Relaxed structures: P6222 NbGe2(10-10) on P4/nmm AgLaOS(102)

3 cells of NbGe2(10-10) on 2 of AgLaOS(102), with [1-21-3] along [010]; the film is strained by +1.5% and −3.9% in the plane and +0.8% along its normal. The learned potential PET-MAD placed the film on the substrate, for up to three pairs of terminations. DFT then relaxed up to 6 Å on each side of the interface, with the rest of the substrate held and the rest of the film rigid, and the same atoms of each slab alone.

The interface (24 Ag, 54 Ge, 24 La, 27 Nb, 24 O and 24 S atoms), relaxed in r2SCAN+rVV10:
177
Lattice="8.1043 0 0 0 12.118 0 0 0 44.8" pbc="T T F"
O 0.002 4.626 7.177
O 4.054 4.626 7.177
S 0.002 1.232 7.441
S 4.054 1.232 7.441
Ag 0.003 10.714 7.472
Ag 4.055 10.714 7.472
La 2.024 3.716 7.91
La 6.076 3.716 7.91
La 0 6.855 7.91
La 4.052 6.855 7.91
S 2.029 9.266 8.033
S 6.081 9.266 8.033
Ag 2.027 0.139 8.624
Ag 6.08 0.139 8.624
O 2.026 5.942 8.661
O 6.078 5.942 8.661
Ag -0.001 1.325 10.132
Ag 4.051 1.325 10.132
O 0.001 7.306 10.166
O 4.053 7.306 10.166
S 0.005 3.929 10.474
S 4.057 3.929 10.474
La 4.05 9.608 10.804
La 8.102 9.608 10.804
La 2.025 6.397 11.012
La 6.077 6.397 11.012
S 2.028 12.057 11.286
S 6.08 12.057 11.286
Ag 2.025 2.601 11.648
Ag 6.077 2.601 11.648
O 2.026 8.682 11.62
O 6.078 8.682 11.62
Ag 0 3.988 13.13
Ag 4.052 3.988 13.13
O 0 10.047 13.13
O 4.052 10.047 13.13
S 0 6.635 13.474
S 4.052 6.635 13.474
La 0 0.2 13.813
La 4.052 0.2 13.813
La 2.026 9.132 13.954
La 6.078 9.132 13.954
S 2.026 2.696 14.292
S 6.078 2.696 14.292
Ag 2.026 5.343 14.636
Ag 6.078 5.343 14.636
O 2.026 11.402 14.636
O 6.078 11.402 14.636
O 0 0.639 16.142
O 4.052 0.639 16.142
Ag 0 6.698 16.142
Ag 4.052 6.698 16.142
S 0 9.345 16.486
S 4.052 9.345 16.486
La 0 2.909 16.825
La 4.052 2.909 16.825
La 2.026 11.842 16.966
La 6.078 11.842 16.966
S 2.026 5.406 17.305
S 6.078 5.406 17.305
O 2.026 1.994 17.649
O 6.078 1.994 17.649
Ag 2.026 8.053 17.649
Ag 6.078 8.053 17.649
O 0.004 3.347 19.137
O 4.058 3.331 19.191
Ag 4.067 9.462 19.188
Ag 8.04 9.476 19.221
S 8.076 12.041 19.474
S 4.002 12.083 19.5
La 0.008 5.603 19.799
La 4.077 5.607 19.824
La 2.015 2.418 19.976
La 6.094 2.373 19.969
S 2.037 8.13 20.266
S 6.086 8.053 20.289
O 2.055 4.718 20.655
O 6.079 4.653 20.658
Ag 2.022 10.958 20.669
Ag 5.932 10.986 20.707
O 8.084 6.038 22.149
O 4.143 6.019 22.226
S 8.102 2.64 22.337
Ag 7.894 0.087 22.419
La 0.068 8.343 22.684
La 4.053 8.317 22.784
La 6.144 4.98 22.932
S 4.055 2.754 22.999
La 2.029 5.204 22.957
S 6.012 10.61 23.147
S 1.892 10.704 23.206
O 2.049 7.502 23.381
Ag 2.456 1.018 23.707
O 6.18 7.371 23.716
Ag 5.154 0.548 24.4
Ag 8.086 1.815 24.667
Nb 3.783 3.068 25.5
Nb 1.199 11.217 25.515
Nb 6.321 7.368 25.632
Ge 1.352 3.839 26.026
Ge 0.761 6.722 26.029
Ge 3.874 7.975 26.074
Ge 6.255 2.856 26.161
Ge 3.626 10.779 26.154
Ge 6.819 11.781 26.202
Ge 5.094 5.222 26.576
Ge 2.394 1.179 26.674
Ge 7.816 9.294 26.655
Nb 4.896 0.9 27.57
Nb 7.553 4.937 27.628
Nb 2.646 5.623 27.6
Nb 8.076 1.602 27.652
Nb 2.131 8.989 27.682
Nb 5.38 9.602 27.701
Ge 3.755 3.258 28.326
Ge 6.446 7.252 28.414
Ge 1.054 11.344 28.351
Ge 6.221 2.913 29.043
Ge 1.298 3.602 29.014
Ge 0.817 6.946 29.013
Ge 3.986 7.614 29.03
Ge 3.52 10.998 29.024
Ge 6.697 11.685 29.056
Nb 2.408 1.233 29.749
Nb 7.804 9.309 29.728
Nb 5.101 5.255 29.759
Ge 4.914 0.915 30.483
Ge 8.009 1.554 30.493
Ge 7.62 4.954 30.482
Ge 2.592 5.588 30.476
Ge 2.212 8.991 30.486
Ge 5.292 9.621 30.492
Ge 3.755 3.249 31.151
Ge 6.456 7.288 31.151
Ge 1.053 11.328 31.151
Nb 6.25 2.917 31.931
Nb 1.259 3.579 31.928
Nb 0.847 6.957 31.931
Nb 3.96 7.619 31.928
Nb 3.549 10.996 31.931
Nb 6.662 11.658 31.928
Ge 2.407 1.231 32.694
Ge 5.108 5.27 32.694
Ge 7.81 9.309 32.694
Ge 4.889 0.893 33.411
Ge 8.028 1.568 33.408
Ge 7.591 4.933 33.411
Ge 2.626 5.607 33.408
Ge 2.188 8.972 33.411
Ge 5.327 9.647 33.408
Nb 3.753 3.25 34.008
Nb 6.454 7.289 34.008
Nb 1.052 11.329 34.008
Ge 6.24 2.987 34.845
Ge 1.272 3.512 34.849
Ge 0.837 7.026 34.845
Ge 3.973 7.551 34.849
Ge 3.539 11.065 34.845
Ge 6.675 11.59 34.849
Ge 2.404 1.229 35.705
Ge 5.106 5.268 35.705
Ge 7.807 9.308 35.705
Nb 4.937 0.962 36.204
Nb 7.976 1.496 36.204
Nb 7.638 5.002 36.204
Nb 2.573 5.536 36.204
Nb 2.235 9.041 36.204
Nb 5.274 9.575 36.204
Ge 3.755 3.248 36.957
Ge 6.456 7.287 36.957
Ge 1.054 11.326 36.957
Ge 6.306 3.189 37.686
Ge 1.206 3.311 37.688
Ge 0.903 7.229 37.686
Ge 3.907 7.351 37.688
Ge 3.605 11.268 37.686
Ge 6.608 11.39 37.688

The strained slab of P6222 NbGe2(10-10) alone (54 Ge and 27 Nb atoms), relaxed in r2SCAN+rVV10:
81
Lattice="8.1043 0 0 0 12.118 0 0 0 25.6" pbc="T T F"
Nb 3.75 3.237 6.836
Nb 6.452 7.275 6.836
Nb 1.049 11.314 6.836
Ge 6.242 2.627 7.06
Ge 1.256 3.839 7.062
Ge 0.84 6.668 7.061
Ge 3.958 7.881 7.061
Ge 3.542 10.708 7.061
Ge 6.66 11.92 7.061
Ge 2.398 1.217 7.863
Ge 5.1 5.256 7.863
Ge 7.801 9.295 7.863
Nb 4.856 0.887 8.71
Nb 8.045 1.544 8.71
Nb 7.558 4.926 8.711
Nb 2.642 5.582 8.71
Nb 2.155 8.966 8.71
Nb 5.344 9.622 8.711
Ge 3.749 3.235 9.475
Ge 6.45 7.274 9.475
Ge 1.047 11.313 9.475
Ge 6.215 2.891 10.08
Ge 1.283 3.579 10.081
Ge 0.812 6.93 10.081
Ge 3.984 7.618 10.081
Ge 3.513 10.97 10.081
Ge 6.686 11.657 10.081
Nb 2.397 1.215 10.822
Nb 5.099 5.254 10.822
Nb 7.8 9.294 10.822
Ge 4.91 0.893 11.549
Ge 7.988 1.536 11.549
Ge 7.611 4.932 11.549
Ge 2.586 5.576 11.549
Ge 2.208 8.971 11.549
Ge 5.287 9.615 11.549
Ge 3.748 3.235 12.23
Ge 6.449 7.274 12.23
Ge 1.046 11.313 12.23
Nb 6.243 2.903 13.009
Nb 1.252 3.565 13.007
Nb 0.84 6.942 13.009
Nb 3.953 7.604 13.007
Nb 3.542 10.981 13.009
Nb 6.654 11.643 13.007
Ge 2.4 1.216 13.772
Ge 5.101 5.255 13.772
Ge 7.802 9.295 13.772
Ge 4.882 0.879 14.489
Ge 8.021 1.553 14.486
Ge 7.583 4.918 14.489
Ge 2.619 5.593 14.486
Ge 2.18 8.957 14.489
Ge 5.32 9.632 14.486
Nb 3.746 3.235 15.086
Nb 6.447 7.275 15.086
Nb 1.044 11.314 15.086
Ge 6.233 2.972 15.923
Ge 1.265 3.497 15.927
Ge 0.83 7.011 15.923
Ge 3.966 7.536 15.927
Ge 3.532 11.051 15.923
Ge 6.668 11.576 15.927
Ge 2.397 1.214 16.783
Ge 5.098 5.254 16.783
Ge 7.8 9.293 16.783
Nb 4.929 0.948 17.282
Nb 7.969 1.482 17.282
Nb 7.631 4.987 17.282
Nb 2.566 5.521 17.282
Nb 2.228 9.027 17.282
Nb 5.267 9.56 17.282
Ge 3.748 3.233 18.035
Ge 6.449 7.272 18.035
Ge 1.046 11.312 18.035
Ge 6.299 3.175 18.764
Ge 1.198 3.297 18.766
Ge 0.896 7.214 18.764
Ge 3.9 7.336 18.766
Ge 3.598 11.253 18.764
Ge 6.601 11.375 18.766

The interface (24 Ag, 54 Ge, 24 La, 27 Nb, 24 O and 24 S atoms), relaxed in r2SCAN+rVV10:
177
Lattice="8.1043 0 0 0 12.118 0 0 0 43.2" pbc="T T F"
O 0.002 4.626 6.521
O 4.054 4.626 6.521
S 0.002 1.232 6.786
S 4.054 1.232 6.786
Ag 0.003 10.714 6.816
Ag 4.055 10.714 6.816
La 2.024 3.716 7.255
La 6.076 3.716 7.255
La 0 6.855 7.254
La 4.052 6.855 7.254
S 2.029 9.266 7.377
S 6.081 9.266 7.377
Ag 2.027 0.139 7.968
Ag 6.08 0.139 7.968
O 2.026 5.942 8.005
O 6.078 5.942 8.005
Ag -0.001 1.325 9.477
Ag 4.051 1.325 9.477
O 0.001 7.306 9.51
O 4.053 7.306 9.51
S 0.005 3.929 9.819
S 4.057 3.929 9.819
La 4.05 9.608 10.149
La 8.102 9.608 10.149
La 2.025 6.397 10.356
La 6.077 6.397 10.356
S 2.028 12.057 10.63
S 6.08 12.057 10.63
Ag 2.025 2.601 10.992
Ag 6.077 2.601 10.992
O 2.026 8.682 10.964
O 6.078 8.682 10.964
Ag 0 3.988 12.474
Ag 4.052 3.988 12.474
O 0 10.047 12.474
O 4.052 10.047 12.474
S 0 6.635 12.818
S 4.052 6.635 12.818
La 0 0.2 13.157
La 4.052 0.2 13.157
La 2.026 9.132 13.298
La 6.078 9.132 13.298
S 2.026 2.696 13.637
S 6.078 2.696 13.637
Ag 2.026 5.343 13.981
Ag 6.078 5.343 13.981
O 2.026 11.402 13.981
O 6.078 11.402 13.981
O 0 0.639 15.487
O 4.052 0.639 15.487
Ag 0 6.698 15.487
Ag 4.052 6.698 15.487
S 0 9.345 15.831
S 4.052 9.345 15.831
La 0 2.909 16.17
La 4.052 2.909 16.17
La 2.026 11.842 16.31
La 6.078 11.842 16.31
S 2.026 5.406 16.649
S 6.078 5.406 16.649
O 2.026 1.994 16.993
O 6.078 1.994 16.993
Ag 2.026 8.053 16.993
Ag 6.078 8.053 16.993
O 0.005 3.372 18.483
O 4.065 3.366 18.491
Ag 0.011 9.427 18.561
Ag 4.019 9.442 18.573
S 4.045 12.031 18.789
S 8.074 12.04 18.788
La 4.067 5.606 19.147
La 0.005 5.607 19.153
La 2.037 2.395 19.311
La 6.094 2.402 19.321
S 2.025 8.033 19.672
S 6.09 8.123 19.709
O 2.037 4.7 19.986
O 6.093 4.719 20.026
Ag 1.952 11.022 20.001
Ag 6.078 10.986 20.024
O 4.078 6.05 21.567
O 8.101 6.082 21.606
S 0.064 2.591 21.721
S 4.14 2.562 21.768
Ag 4.014 0.039 21.861
La 4.061 8.365 22.069
Ag 0.066 0.085 22.171
La 0.055 8.352 22.151
La 2.026 5.035 22.253
La 6.071 5.079 22.306
S 2.093 10.545 22.426
S 6.068 10.688 22.562
O 2.097 7.369 23.103
O 6.083 7.508 23.09
Ag 2.209 1.677 23.396
Ag 6.057 1.836 23.436
Ge 8.012 3.087 24.845
Ge 0.524 0.014 24.862
Ge 6.035 7.895 24.938
Ge 5.259 11.075 24.878
Ge 3.328 3.98 24.963
Ge 2.386 7.25 24.959
Ge 4.244 1.465 25.45
Ge 1.536 9.661 25.536
Ge 7.001 5.559 25.612
Nb 6.69 1.109 26.313
Nb 1.823 1.891 26.314
Nb 1.359 5.218 26.346
Nb 4.036 9.165 26.31
Nb 4.51 5.954 26.358
Nb 7.178 9.904 26.368
Ge 2.905 11.588 26.949
Ge 5.62 3.531 26.962
Ge 0.232 7.577 27.026
Ge 8.075 3.186 27.704
Ge 3.171 3.846 27.736
Ge 0.46 11.94 27.715
Ge 2.684 7.219 27.806
Ge 5.862 7.908 27.81
Ge 5.367 11.259 27.752
Nb 4.282 1.501 28.458
Nb 6.965 5.533 28.467
Nb 1.576 9.588 28.465
Ge 6.781 1.195 29.157
Ge 1.773 1.812 29.156
Ge 1.366 5.224 29.161
Ge 4.47 5.84 29.173
Ge 4.07 9.275 29.166
Ge 7.176 9.896 29.158
Ge 5.627 3.511 29.832
Ge 0.223 7.56 29.829
Ge 2.918 11.609 29.825
Nb 0.015 3.188 30.63
Nb 3.128 3.85 30.628
Nb 2.716 7.228 30.63
Nb 5.829 7.89 30.628
Nb 5.418 11.267 30.63
Nb 0.426 11.929 30.628
Ge 4.274 1.503 31.357
Ge 6.976 5.542 31.357
Ge 1.573 9.582 31.357
Ge 6.767 1.15 32.111
Ge 1.782 1.852 32.109
Ge 1.364 5.19 32.111
Ge 4.484 5.892 32.109
Ge 4.066 9.229 32.111
Ge 7.185 9.931 32.109
Nb 5.623 3.521 32.732
Nb 0.22 7.56 32.732
Nb 2.921 11.599 32.732
Ge 8.09 3.217 33.579
Ge 3.157 3.827 33.582
Ge 2.687 7.256 33.579
Ge 5.858 7.866 33.582
Ge 5.388 11.296 33.579
Ge 0.455 11.906 33.582
Ge 4.269 1.501 34.094
Ge 6.971 5.54 34.094
Ge 1.568 9.58 34.094
Nb 6.753 1.174 34.928
Nb 1.784 1.829 34.931
Nb 1.35 5.213 34.928
Nb 4.486 5.869 34.931
Nb 4.052 9.252 34.928
Nb 7.187 9.908 34.931
Ge 5.627 3.526 35.794
Ge 0.224 7.566 35.794
Ge 2.925 11.605 35.794
Ge 0.182 3.284 36.569
Ge 2.976 3.761 36.559
Ge 2.884 7.323 36.569
Ge 5.677 7.8 36.559
Ge 5.585 11.362 36.569
Ge 0.274 11.84 36.559
Nb 4.278 1.503 36.759
Nb 6.98 5.543 36.759
Nb 1.577 9.582 36.759

The strained slab of P6222 NbGe2(10-10) alone (54 Ge and 27 Nb atoms), relaxed in r2SCAN+rVV10:
81
Lattice="8.1043 0 0 0 12.118 0 0 0 25.6" pbc="T T F"
Ge 7.985 3.188 6.862
Ge 3.289 3.879 6.859
Ge 2.582 7.227 6.862
Ge 5.99 7.918 6.859
Ge 5.283 11.267 6.863
Ge 0.587 11.957 6.859
Ge 4.287 1.515 7.492
Ge 6.988 5.554 7.492
Ge 1.585 9.593 7.492
Nb 6.757 1.159 8.286
Nb 1.816 1.868 8.287
Nb 1.355 5.198 8.286
Nb 4.518 5.907 8.287
Nb 4.056 9.238 8.286
Nb 7.219 9.947 8.287
Ge 5.638 3.533 8.88
Ge 0.235 7.573 8.88
Ge 2.936 11.612 8.88
Ge 8.095 3.211 9.661
Ge 3.18 3.855 9.659
Ge 2.692 7.25 9.661
Ge 5.882 7.894 9.659
Ge 5.393 11.29 9.661
Ge 0.479 11.933 9.659
Nb 4.287 1.514 10.42
Nb 6.988 5.553 10.42
Nb 1.585 9.592 10.42
Ge 6.794 1.206 11.105
Ge 1.779 1.819 11.105
Ge 1.391 5.245 11.105
Ge 4.48 5.859 11.105
Ge 4.093 9.284 11.105
Ge 7.182 9.898 11.105
Ge 5.638 3.534 11.769
Ge 0.235 7.573 11.769
Ge 2.936 11.612 11.769
Nb 0.028 3.2 12.578
Nb 3.141 3.862 12.575
Nb 2.73 7.24 12.578
Nb 5.843 7.902 12.575
Nb 5.431 11.279 12.578
Nb 0.44 11.941 12.575
Ge 4.287 1.515 13.305
Ge 6.989 5.555 13.305
Ge 1.586 9.594 13.305
Ge 6.78 1.163 14.058
Ge 1.796 1.864 14.057
Ge 1.378 5.202 14.058
Ge 4.497 5.904 14.057
Ge 4.079 9.241 14.058
Ge 7.199 9.943 14.057
Nb 5.636 3.533 14.68
Nb 0.233 7.572 14.68
Nb 2.935 11.612 14.68
Ge 8.103 3.229 15.526
Ge 3.17 3.839 15.53
Ge 2.7 7.269 15.526
Ge 5.872 7.879 15.53
Ge 5.402 11.308 15.526
Ge 0.469 11.918 15.53
Ge 4.283 1.513 16.042
Ge 6.984 5.553 16.042
Ge 1.581 9.592 16.042
Nb 6.766 1.186 16.876
Nb 1.798 1.842 16.879
Nb 1.364 5.225 16.876
Nb 4.499 5.881 16.879
Nb 4.065 9.264 16.876
Nb 7.2 9.92 16.879
Ge 5.64 3.538 17.742
Ge 0.237 7.578 17.742
Ge 2.939 11.617 17.742
Ge 0.195 3.296 18.516
Ge 2.989 3.773 18.506
Ge 2.897 7.335 18.516
Ge 5.691 7.813 18.506
Ge 5.598 11.375 18.516
Ge 0.288 11.852 18.506
Nb 4.292 1.516 18.707
Nb 6.993 5.555 18.707
Nb 1.59 9.594 18.707
